Relaxed structures: Pmn21 TaIrTe4(001) on Fm-3m Au(111)

2 cells of TaIrTe4(001) on 13 of Au(111), with [100] along [2-31]; the film is strained by +4.3% and −4.7% in the plane and +0.4% along its normal. The learned potential PET-MAD placed the film on the substrate, for up to three pairs of terminations. DFT then relaxed up to 6 Å on each side of the interface, with the rest of the substrate held and the rest of the film rigid, and the same atoms of each slab alone.

The interface (65 Au, 8 Ir, 8 Ta and 32 Te atoms), relaxed in r2SCAN+rVV10:
113
Lattice="-1.4537 7.5535 0 -11.6294 -5.0357 0 0 0 35.84" pbc="T T F"
Au -11.628 -3.36 6.632
Au -8.721 -3.36 6.632
Au -10.174 -0.842 6.632
Au -7.267 -0.842 6.632
Au -4.359 -0.842 6.632
Au -11.628 1.676 6.632
Au -8.721 1.676 6.632
Au -5.813 1.676 6.632
Au -2.906 1.676 6.632
Au -7.267 4.194 6.632
Au -4.359 4.194 6.632
Au -1.452 4.194 6.632
Au -2.906 6.712 6.632
Au -10.176 -2.522 9.06
Au -7.268 -2.522 9.06
Au -11.629 -0.004 9.06
Au -8.722 -0.004 9.06
Au -5.814 -0.004 9.06
Au -2.907 -0.004 9.06
Au -10.176 2.514 9.06
Au -7.268 2.514 9.06
Au -4.361 2.514 9.06
Au -1.454 2.514 9.06
Au -5.814 5.032 9.06
Au -2.907 5.032 9.06
Au -1.454 7.55 9.06
Au -10.176 -4.196 11.431
Au -11.629 -1.679 11.431
Au -8.722 -1.679 11.431
Au -5.815 -1.679 11.431
Au -10.176 0.839 11.431
Au -7.268 0.839 11.431
Au -4.361 0.839 11.431
Au -1.454 0.839 11.431
Au -8.722 3.357 11.431
Au -5.815 3.357 11.431
Au -2.907 3.357 11.431
Au -4.361 5.875 11.431
Au -1.454 5.875 11.431
Au -2.898 1.697 13.731
Au -11.627 -3.374 13.813
Au -8.729 -3.352 13.756
Au -10.177 -0.828 13.783
Au -7.268 -0.844 13.801
Au -4.392 -0.825 13.773
Au -11.628 1.686 13.812
Au -8.701 1.687 13.785
Au -5.855 1.656 13.823
Au -7.274 4.184 13.793
Au -4.368 4.204 13.759
Au -1.453 4.196 13.777
Au -2.875 6.723 13.768
Au -2.873 0.011 16.032
Au -8.691 0.007 16.147
Au -10.121 2.537 16.113
Au -4.368 2.511 16.077
Au -2.852 5.031 16.113
Au -5.798 5.079 16.128
Au -10.203 -2.49 16.151
Au -7.254 -2.519 16.154
Au -11.635 0.018 16.192
Au -1.406 2.52 16.181
Au -5.811 -0.01 16.305
Au -13.028 2.528 16.32
Au -7.206 2.577 16.309
Te -8.794 -2.741 18.731
Te -9.503 1 18.739
Te -3.146 1.702 18.654
Te -3.909 5.425 18.684
Te -5.928 -0.516 19.18
Te -6.693 3.202 19.171
Te -12.109 -1.212 19.306
Te -12.855 2.547 19.279
Ir -9.748 -0.943 20.602
Ta -3.381 -0.306 20.557
Ir -10.489 2.837 20.577
Ta -4.117 3.434 20.577
Ta -7.02 -2.655 20.714
Ta -7.752 1.108 20.745
Ir -1.336 1.717 20.691
Ir -2.074 5.492 20.687
Te -11.342 0.739 21.946
Te -10.613 -3.05 21.951
Te -5.92 5.115 22.039
Te -5.189 1.327 22.071
Te -1.576 -0.265 22.505
Te -2.291 3.515 22.505
Te -7.982 -0.914 22.626
Te -8.726 2.884 22.608
Te -11.228 -1.271 25.41
Te -5.259 -0.673 25.386
Te -11.954 2.506 25.41
Te -5.986 3.104 25.386
Te -2.481 1.54 25.841
Te -3.208 5.316 25.841
Te -7.891 -2.833 26.028
Te -8.618 0.944 26.028
Ir -10.27 -3.073 27.243
Ir -10.997 0.704 27.243
Ta -5.011 1.341 27.268
Ta -5.738 5.118 27.268
Ir -7.059 -0.734 27.407
Ta -0.675 -0.12 27.357
Ir -7.786 3.043 27.407
Ta -1.402 3.657 27.357
Te -9.438 -0.971 28.656
Te -10.165 2.806 28.656
Te -3.212 -0.322 28.799
Te -3.939 3.455 28.799
Te -6.068 -2.529 29.232
Te -6.795 1.247 29.232
Te -0.443 1.887 29.245
Te -1.17 5.664 29.245

The strained slab of Pmn21 TaIrTe4(001) alone (8 Ir, 8 Ta and 32 Te atoms), relaxed in r2SCAN+rVV10:
48
Lattice="-1.4537 7.5535 0 -11.6294 -5.0357 0 0 0 24" pbc="T T F"
Te -3.106 1.659 6.64
Te -3.833 5.435 6.64
Te -8.763 -2.763 6.776
Te -9.49 1.014 6.776
Te -5.917 -0.591 7.159
Te -6.644 3.186 7.159
Te -12.104 -1.241 7.281
Te -12.831 2.536 7.281
Ta -3.364 -0.36 8.534
Ta -4.091 3.417 8.534
Ir -9.765 -0.961 8.583
Ir -10.492 2.816 8.583
Ta -6.97 -2.686 8.727
Ta -7.697 1.091 8.727
Ir -1.322 1.697 8.661
Ir -2.049 5.473 8.661
Te -10.614 -3.061 9.949
Te -11.341 0.716 9.949
Te -5.144 1.319 10.079
Te -5.871 5.096 10.079
Te -1.571 -0.278 10.484
Te -2.298 3.499 10.484
Te -7.978 -0.93 10.607
Te -8.704 2.847 10.607
Te -11.201 -1.288 13.412
Te -5.233 -0.689 13.388
Te -11.928 2.489 13.412
Te -5.959 3.088 13.388
Te -2.454 1.524 13.843
Te -3.181 5.3 13.843
Te -7.865 -2.849 14.03
Te -8.592 0.928 14.03
Ir -10.244 -3.09 15.245
Ir -10.971 0.687 15.245
Ta -4.984 1.325 15.269
Ta -5.711 5.102 15.269
Ir -7.033 -0.75 15.409
Ta -0.648 -0.136 15.358
Ir -7.76 3.026 15.409
Ta -1.375 3.641 15.358
Te -9.412 -0.987 16.657
Te -10.138 2.789 16.657
Te -3.186 -0.338 16.801
Te -3.912 3.439 16.801
Te -6.042 -2.546 17.234
Te -6.769 1.231 17.234
Te -0.417 1.871 17.247
Te -1.143 5.648 17.247
